Relaxed structures from a DFT study of In on Si's site at the 90° Shockley partial in Si (Fd-3m)

They can include metastable forms and reference structures, such as a clean host or a free molecule. Learned potentials proposed many of the starting structures, and made any amorphous part.

The defect in the dipole's cell (InSi575), relaxed in r2SCAN:
576
Lattice="18.8602 -18.9094 0.0129 21.0645 18.9094 -0.0214 0 0 15.3992" pbc="T T T"
Si 19.645 -16.149 0.016
Si 21.835 -15.349 0.019
Si 15.065 -12.998 0.018
Si 21.737 -12.99 0.013
Si 17.287 -12.204 0.016
Si 23.923 -12.162 0.012
Si 17.262 -9.835 0.012
Si 23.898 -9.819 0.008
Si 19.486 -9.052 0.01
Si 19.518 -6.69 0.011
Si 26.128 -6.698 0.001
Si 8.259 -5.88 0.009
Si 15.069 -5.893 0.004
Si 21.744 -5.902 0.007
Si 28.341 -5.929 0.023
Si 28.387 -3.584 0.033
Si 15.167 -3.527 0.003
Si 21.849 -3.542 0.008
Si 3.683 -2.758 0.019
Si 17.44 -2.755 0.004
Si 24.081 -2.755 -0.001
Si 17.737 -0.405 0.013
Si 1.085 0.395 0.028
Si 19.975 0.397 -0.006
Si 20.257 2.748 0.006
Si 7.343 2.791 0.001
Si 13.745 2.894 0.017
Si 29.284 3.422 0.039
Si 22.505 3.542 0.005
Si 15.954 3.605 0.007
Si 29.366 5.827 0.025
Si 16.017 5.941 0.01
Si 22.619 5.901 0.004
Si 18.228 6.709 0.003
Si 24.863 6.675 0.007
Si 31.604 6.689 -0.008
Si 24.895 9.044 0.003
Si 11.644 9.063 -0.008
Si 18.25 9.056 0.006
Si 13.851 9.826 0.026
Si 20.46 9.845 -0.001
Si 27.13 9.827 0.014
Si 20.425 12.202 -0.004
Si 27.105 12.204 0.001
Si 16.022 12.944 -0.009
Si 22.635 12.992 -0.005
Si 22.538 15.352 -0.008
Si 18.115 16.118 -0.014
Si 3.349 -0.399 0.079
Si 7.631 0.428 0.071
Si 13.827 12.159 0.06
Si 30.601 -2.843 0.162
Si 13.349 0.612 0.263
Si 31.141 -0.597 0.677
Si 11.135 0.616 1.254
Si 33.361 -0.578 1.664
Si 11.719 -3.424 1.806
Si 10.58 2.867 1.76
Si 16.32 -16.15 1.939
Si 18.524 -15.352 1.942
Si 18.417 -12.992 1.938
Si 25.025 -12.958 1.922
Si 13.897 -12.216 1.936
Si 20.626 -12.202 1.936
Si 13.911 -9.837 1.929
Si 20.593 -9.845 1.932
Si 27.188 -9.818 1.907
Si 29.407 -9.093 1.926
Si 9.431 -9.035 1.943
Si 16.143 -9.042 1.938
Si 22.801 -9.047 1.934
Si 29.402 -6.773 1.934
Si 16.174 -6.671 1.941
Si 22.827 -6.698 1.932
Si 9.433 -6.633 1.93
Si 18.417 -5.899 1.937
Si 25.04 -5.92 1.925
Si 11.687 -5.823 1.869
Si 25.123 -3.572 1.927
Si 4.835 -3.536 1.949
Si 18.52 -3.537 1.94
Si 33.751 -2.876 1.93
Si 14.056 -2.701 1.908
Si 20.769 -2.749 1.93
Si 27.568 -0.465 1.883
Si 21.045 -0.397 1.913
Si 23.315 0.39 1.864
Si 37.708 0.396 1.912
Si 23.617 2.74 1.919
Si 4.081 2.761 1.933
Si 16.966 2.755 1.937
In 32.687 3.351 1.918
Si 19.191 3.545 1.933
Si 25.908 3.488 1.916
Si 6.232 3.608 1.905
Si 12.713 3.73 1.921
Si 19.299 5.901 1.93
Si 25.989 5.866 1.922
Si 32.713 5.939 1.918
Si 12.736 6.037 1.931
Si 14.951 6.738 1.935
Si 21.523 6.695 1.928
Si 8.344 6.769 1.862
Si 28.269 9.029 1.938
Si 14.955 9.066 1.946
Si 21.558 9.055 1.927
Si 17.155 9.847 1.93
Si 23.784 9.843 1.926
Si 17.118 12.191 1.928
Si 23.758 12.209 1.924
Si 19.315 12.981 1.923
Si 25.982 13.007 1.926
Si 19.216 15.33 1.915
Si 21.401 16.141 1.915
Si 21.081 18.501 1.924
Si 31.596 -6.005 2.021
Si 27.333 -2.81 1.957
Si 7.058 -2.705 1.956
Si 14.529 -0.373 2.009
Si 4.481 0.413 1.999
Si 16.746 0.401 1.961
Si 30.215 2.582 2.035
Si 28.251 6.629 1.96
Si 31.579 -3.679 2.092
Si 6.792 -0.34 2.106
Si 29.74 0.297 2.315
Si 11.234 -0.342 3.462
Si 34.29 0.325 3.703
Si 9.472 3.684 3.695
Si 26.089 -9.071 3.839
Si 12.775 -9.026 3.846
Si 12.792 -6.628 3.826
Si 24.069 -2.761 3.85
Si 10.659 -2.648 3.754
Si 24.285 -0.406 3.828
Si 36.583 -0.433 3.792
Si 1.105 0.403 3.846
Si 26.5 0.366 3.781
Si 13.686 2.782 3.827
Si 22.519 3.538 3.846
Si 22.63 5.903 3.849
Si 9.451 6.008 3.764
Si 24.877 6.681 3.844
Si 24.913 9.058 3.846
Si 20.417 12.191 3.85
Si 27.148 12.251 3.847
Si 22.624 12.983 3.847
Si 22.52 15.341 3.841
Si 18.118 16.134 3.841
Si 19.651 -16.146 3.868
Si 21.838 -15.344 3.868
Si 15.059 -13.011 3.852
Si 21.733 -12.992 3.861
Si 17.282 -12.214 3.86
Si 23.926 -12.195 3.857
Si 23.889 -9.851 3.855
Si 10.535 -9.843 3.882
Si 17.262 -9.846 3.857
Si 19.486 -9.06 3.858
Si 19.52 -6.699 3.857
Si 26.091 -6.743 3.85
Si 28.307 -6.042 3.855
Si 15.054 -5.867 3.864
Si 21.743 -5.906 3.856
Si 8.322 -5.8 3.865
Si 28.326 -3.735 3.865
Si 34.817 -3.607 3.879
Si 15.127 -3.49 3.87
Si 21.845 -3.55 3.853
Si 8.31 -3.387 3.854
Si 3.658 -2.768 3.864
Si 17.42 -2.742 3.867
Si 3.336 -0.407 3.869
Si 17.722 -0.392 3.922
Si 13.43 0.425 3.901
Si 19.993 0.396 3.872
Si 20.269 2.748 3.855
Si 26.949 2.702 3.9
Si 34.074 2.663 3.941
Si 7.298 2.893 3.856
Si 36.247 3.528 3.862
Si 15.902 3.553 3.857
Si 29.36 5.818 3.911
Si 15.994 5.906 3.86
Si 18.21 6.687 3.853
Si 31.603 6.678 3.859
Si 11.644 6.774 3.852
Si 18.239 9.038 3.851
Si 11.639 9.094 3.859
Si 13.858 9.817 3.878
Si 20.449 9.834 3.853
Si 27.152 9.858 3.855
Si 13.842 12.14 3.91
Si 16.022 12.959 3.862
Si 30.462 -2.873 4.028
Si 29.267 3.413 3.989
Si 7.704 0.603 4.122
Si 29.896 -0.626 4.529
Si 9.908 0.607 5.123
Si 27.685 -0.619 5.525
Si 10.448 2.851 5.627
Si 11.71 -3.432 5.739
Si 33.416 -0.445 5.714
Si 37.709 0.397 5.707
Si 8.358 6.748 5.714
Si 21.109 18.509 5.746
Si 16.338 -16.148 5.796
Si 18.538 -15.355 5.804
Si 18.414 -12.995 5.788
Si 25.023 -12.945 5.795
Si 13.939 -12.209 5.78
Si 20.623 -12.207 5.788
Si 20.587 -9.85 5.786
Si 13.912 -9.831 5.768
Si 27.194 -9.829 5.76
Si 22.795 -9.06 5.78
Si 29.4 -9.066 5.795
Si 9.422 -9.025 5.8
Si 16.148 -9.049 5.78
Si 16.178 -6.681 5.778
Si 22.815 -6.713 5.782
Si 29.396 -6.745 5.803
Si 9.429 -6.631 5.793
Si 31.602 -6.005 5.844
Si 18.422 -5.906 5.781
Si 25.025 -5.945 5.776
Si 11.68 -5.828 5.764
Si 4.819 -3.552 5.781
Si 25.085 -3.61 5.779
Si 18.529 -3.547 5.78
Si 27.294 -2.901 5.77
Si 20.777 -2.753 5.78
Si 33.702 -2.804 5.788
Si 7.029 -2.707 5.771
Si 14.017 -2.694 5.818
Si 21.058 -0.402 5.793
Si 4.32 0.407 5.821
Si 16.587 0.407 5.846
Si 23.294 0.4 5.776
Si 16.953 2.75 5.785
Si 4.083 2.772 5.782
Si 23.579 2.752 5.79
Si 19.187 3.538 5.777
Si 25.843 3.526 5.795
Si 32.879 3.497 5.809
Si 6.241 3.629 5.799
Si 12.66 3.584 5.753
Si 12.704 5.929 5.762
Si 19.297 5.897 5.777
Si 25.971 5.893 5.782
Si 32.783 5.877 5.765
Si 14.917 6.696 5.784
Si 21.525 6.686 5.774
Si 28.231 6.661 5.805
Si 14.938 9.036 5.799
Si 21.558 9.047 5.775
Si 28.258 9.049 5.788
Si 17.146 9.816 5.776
Si 23.784 9.832 5.773
Si 17.122 12.159 5.772
Si 23.753 12.198 5.769
Si 19.31 12.982 5.774
Si 25.975 12.992 5.771
Si 19.218 15.339 5.769
Si 21.408 16.144 5.768
Si 31.575 -3.684 5.899
Si 6.528 -0.373 5.883
Si 14.265 -0.333 5.947
Si 30.638 2.68 5.875
Si 31.23 0.37 6.164
Si 9.815 -0.373 7.308
Si 26.773 0.331 7.54
Si 10.409 -2.68 7.596
Si 24.451 -0.41 7.641
Si 34.515 0.373 7.598
Si 9.47 3.676 7.585
Si 9.443 5.999 7.641
Si 19.661 -16.148 7.725
Si 21.846 -15.346 7.723
Si 15.069 -12.998 7.712
Si 21.74 -12.989 7.713
Si 17.291 -12.204 7.715
Si 23.925 -12.16 7.711
Si 10.546 -9.864 7.714
Si 17.26 -9.837 7.711
Si 23.9 -9.818 7.708
Si 12.783 -9.054 7.696
Si 19.486 -9.053 7.71
Si 26.108 -9.037 7.686
Si 12.812 -6.668 7.674
Si 19.518 -6.691 7.711
Si 26.128 -6.698 7.701
Si 8.257 -5.875 7.714
Si 15.068 -5.897 7.705
Si 21.745 -5.902 7.708
Si 28.341 -5.931 7.723
Si 28.384 -3.586 7.731
Si 34.807 -3.638 7.687
Si 8.184 -3.504 7.701
Si 15.166 -3.531 7.704
Si 21.851 -3.542 7.709
Si 3.683 -2.759 7.72
Si 17.438 -2.757 7.705
Si 24.085 -2.753 7.701
Si 17.735 -0.407 7.714
Si 36.726 -0.408 7.66
Si 1.09 0.396 7.73
Si 19.972 0.396 7.696
Si 20.251 2.747 7.71
Si 27.022 2.693 7.665
Si 34.01 2.709 7.732
Si 7.346 2.791 7.699
Si 13.743 2.894 7.715
Si 29.337 3.427 7.738
Si 22.497 3.542 7.713
Si 36.229 3.545 7.702
Si 15.951 3.605 7.706
Si 29.364 5.827 7.718
Si 16.016 5.941 7.709
Si 22.618 5.901 7.706
Si 31.612 6.642 7.692
Si 11.648 6.74 7.683
Si 18.227 6.709 7.702
Si 24.863 6.677 7.708
Si 24.894 9.045 7.705
Si 11.644 9.062 7.691
Si 18.25 9.056 7.704
Si 13.851 9.825 7.726
Si 20.458 9.846 7.699
Si 27.129 9.827 7.715
Si 20.425 12.202 7.698
Si 27.104 12.203 7.702
Si 16.024 12.937 7.69
Si 22.634 12.993 7.695
Si 22.538 15.353 7.693
Si 18.104 16.135 7.688
Si 3.353 -0.399 7.781
Si 7.632 0.429 7.77
Si 13.827 12.158 7.759
Si 30.597 -2.853 7.857
Si 13.348 0.613 7.962
Si 31.138 -0.607 8.356
Si 11.135 0.617 8.954
Si 33.344 -0.606 9.36
Si 11.718 -3.425 9.505
Si 10.579 2.867 9.459
Si 16.327 -16.143 9.64
Si 18.533 -15.346 9.642
Si 18.423 -12.987 9.637
Si 25.027 -12.957 9.622
Si 13.896 -12.258 9.637
Si 20.631 -12.198 9.635
Si 13.89 -9.864 9.629
Si 20.597 -9.84 9.632
Si 27.189 -9.818 9.607
Si 16.13 -9.064 9.638
Si 29.407 -9.094 9.626
Si 9.432 -9.042 9.642
Si 22.806 -9.042 9.633
Si 29.401 -6.775 9.633
Si 16.165 -6.687 9.64
Si 22.834 -6.69 9.632
Si 9.434 -6.636 9.63
Si 18.411 -5.908 9.637
Si 25.05 -5.908 9.625
Si 11.686 -5.824 9.569
Si 25.14 -3.556 9.628
Si 4.836 -3.536 9.648
Si 18.516 -3.543 9.64
Si 33.748 -2.897 9.628
Si 20.767 -2.752 9.63
Si 14.054 -2.702 9.608
Si 21.044 -0.4 9.613
Si 27.613 -0.427 9.585
Si 23.315 0.389 9.564
Si 37.71 0.404 9.613
Si 23.619 2.739 9.619
Si 4.093 2.762 9.633
Si 16.96 2.755 9.637
Si 32.734 3.386 9.628
Si 19.182 3.546 9.633
Si 25.916 3.487 9.615
Si 6.242 3.61 9.604
Si 12.713 3.73 9.621
Si 32.718 5.802 9.619
Si 19.296 5.902 9.63
Si 25.991 5.866 9.621
Si 12.735 6.037 9.631
Si 14.951 6.738 9.635
Si 21.521 6.695 9.628
Si 8.345 6.769 9.562
Si 28.268 9.026 9.637
Si 14.955 9.066 9.646
Si 21.557 9.055 9.627
Si 17.156 9.844 9.629
Si 23.781 9.845 9.626
Si 17.12 12.186 9.627
Si 23.757 12.21 9.624
Si 19.312 12.988 9.623
Si 25.981 13.007 9.626
Si 19.209 15.34 9.614
Si 21.398 16.142 9.615
Si 21.083 18.503 9.624
Si 31.595 -6.008 9.721
Si 27.357 -2.784 9.658
Si 7.057 -2.7 9.655
Si 14.527 -0.374 9.709
Si 4.485 0.414 9.699
Si 16.743 0.4 9.661
Si 30.382 2.648 9.731
Si 28.254 6.625 9.659
Si 31.572 -3.683 9.792
Si 6.795 -0.337 9.806
Si 29.812 0.338 10.024
Si 11.233 -0.341 11.161
Si 34.25 0.339 11.376
Si 9.474 3.684 11.396
Si 26.091 -9.068 11.539
Si 12.775 -9.032 11.546
Si 12.791 -6.632 11.524
Si 24.074 -2.759 11.548
Si 10.658 -2.647 11.452
Si 24.294 -0.404 11.523
Si 36.566 -0.414 11.485
Si 1.111 0.404 11.543
Si 26.512 0.37 11.476
Si 33.981 2.709 11.509
Si 13.684 2.783 11.528
Si 22.512 3.538 11.538
Si 36.214 3.528 11.535
Si 22.629 5.903 11.546
Si 9.451 6.008 11.465
Si 24.877 6.682 11.543
Si 24.911 9.059 11.544
Si 20.416 12.191 11.546
Si 27.148 12.251 11.545
Si 22.623 12.983 11.546
Si 22.52 15.341 11.539
Si 18.108 16.146 11.538
Si 19.668 -16.145 11.558
Si 21.851 -15.341 11.563
Si 15.063 -13.013 11.558
Si 21.736 -12.989 11.561
Si 17.287 -12.215 11.56
Si 23.929 -12.193 11.556
Si 10.545 -9.87 11.564
Si 17.261 -9.849 11.558
Si 23.891 -9.849 11.555
Si 19.486 -9.061 11.557
Si 19.52 -6.7 11.556
Si 26.094 -6.74 11.55
Si 28.31 -6.038 11.554
Si 15.052 -5.871 11.563
Si 21.744 -5.905 11.555
Si 8.32 -5.795 11.558
Si 28.331 -3.73 11.565
Si 34.817 -3.616 11.576
Si 15.125 -3.494 11.569
Si 21.848 -3.549 11.552
Si 8.309 -3.383 11.551
Si 3.658 -2.768 11.563
Si 17.417 -2.744 11.565
Si 3.34 -0.407 11.567
Si 17.72 -0.394 11.621
Si 13.429 0.426 11.601
Si 19.989 0.395 11.57
Si 20.264 2.748 11.551
Si 26.985 2.699 11.578
Si 7.301 2.894 11.558
Si 15.899 3.554 11.558
Si 29.358 5.819 11.617
Si 15.993 5.906 11.56
Si 31.611 6.632 11.559
Si 18.208 6.687 11.553
Si 11.644 6.773 11.552
Si 18.239 9.038 11.552
Si 11.639 9.093 11.559
Si 13.858 9.817 11.578
Si 20.448 9.835 11.551
Si 27.151 9.858 11.553
Si 13.841 12.14 11.611
Si 16.023 12.952 11.56
Si 30.465 -2.866 11.729
Si 29.329 3.419 11.687
Si 7.705 0.604 11.823
Si 29.91 -0.613 12.238
Si 9.908 0.607 12.823
Si 27.69 -0.614 13.225
Si 10.448 2.851 13.329
Si 11.709 -3.432 13.437
Si 33.412 -0.453 13.401
Si 37.709 0.396 13.401
Si 8.357 6.748 13.414
Si 21.109 18.508 13.438
Si 16.341 -16.147 13.472
Si 18.54 -15.354 13.475
Si 18.414 -12.995 13.488
Si 25.023 -12.944 13.496
Si 13.939 -12.208 13.484
Si 20.623 -12.206 13.487
Si 13.913 -9.831 13.47
Si 20.588 -9.849 13.485
Si 27.194 -9.829 13.46
Si 22.796 -9.059 13.478
Si 29.4 -9.066 13.494
Si 9.422 -9.024 13.477
Si 16.148 -9.049 13.481
Si 16.179 -6.681 13.477
Si 22.817 -6.712 13.481
Si 29.396 -6.745 13.502
Si 9.429 -6.631 13.477
Si 31.6 -6.003 13.545
Si 18.422 -5.906 13.479
Si 25.027 -5.943 13.475
Si 11.68 -5.828 13.461
Si 4.819 -3.552 13.479
Si 25.089 -3.607 13.478
Si 18.529 -3.547 13.478
Si 27.298 -2.896 13.47
Si 20.777 -2.752 13.477
Si 33.701 -2.808 13.478
Si 7.029 -2.707 13.469
Si 14.016 -2.694 13.517
Si 21.058 -0.402 13.488
Si 4.32 0.407 13.52
Si 16.586 0.407 13.544
Si 23.294 0.401 13.468
Si 16.953 2.749 13.484
Si 4.083 2.772 13.482
Si 23.582 2.752 13.472
Si 19.187 3.538 13.475
Si 25.847 3.525 13.468
Si 32.883 3.499 13.461
Si 6.241 3.63 13.5
Si 12.66 3.584 13.455
Si 12.704 5.929 13.463
Si 19.297 5.897 13.477
Si 25.972 5.892 13.478
Si 32.784 5.878 13.482
Si 14.916 6.696 13.485
Si 21.525 6.686 13.473
Si 28.231 6.661 13.513
Si 14.938 9.036 13.5
Si 21.558 9.047 13.473
Si 28.258 9.049 13.485
Si 17.146 9.816 13.477
Si 23.784 9.831 13.472
Si 17.121 12.159 13.474
Si 23.753 12.197 13.468
Si 19.31 12.982 13.469
Si 25.975 12.992 13.469
Si 19.219 15.338 13.46
Si 21.408 16.144 13.464
Si 31.573 -3.682 13.602
Si 6.528 -0.373 13.582
Si 14.265 -0.333 13.646
Si 30.643 2.683 13.602
Si 31.236 0.372 13.885
Si 9.814 -0.373 15.009
Si 26.761 0.33 15.237
Si 10.409 -2.681 15.296
Si 24.444 -0.411 15.336
Si 34.547 0.339 15.265
Si 26.992 2.696 15.346
Si 34.105 2.657 15.301
Si 9.467 3.676 15.287
Si 9.442 5.998 15.341
Si 10.536 -9.836 15.395
Si 12.783 -9.047 15.396
Si 26.107 -9.038 15.385
Si 12.814 -6.663 15.372
Si 34.807 -3.629 15.387
Si 8.184 -3.508 15.397
Si 36.744 -0.434 15.352
Si 36.264 3.543 15.371
Si 11.647 6.741 15.383
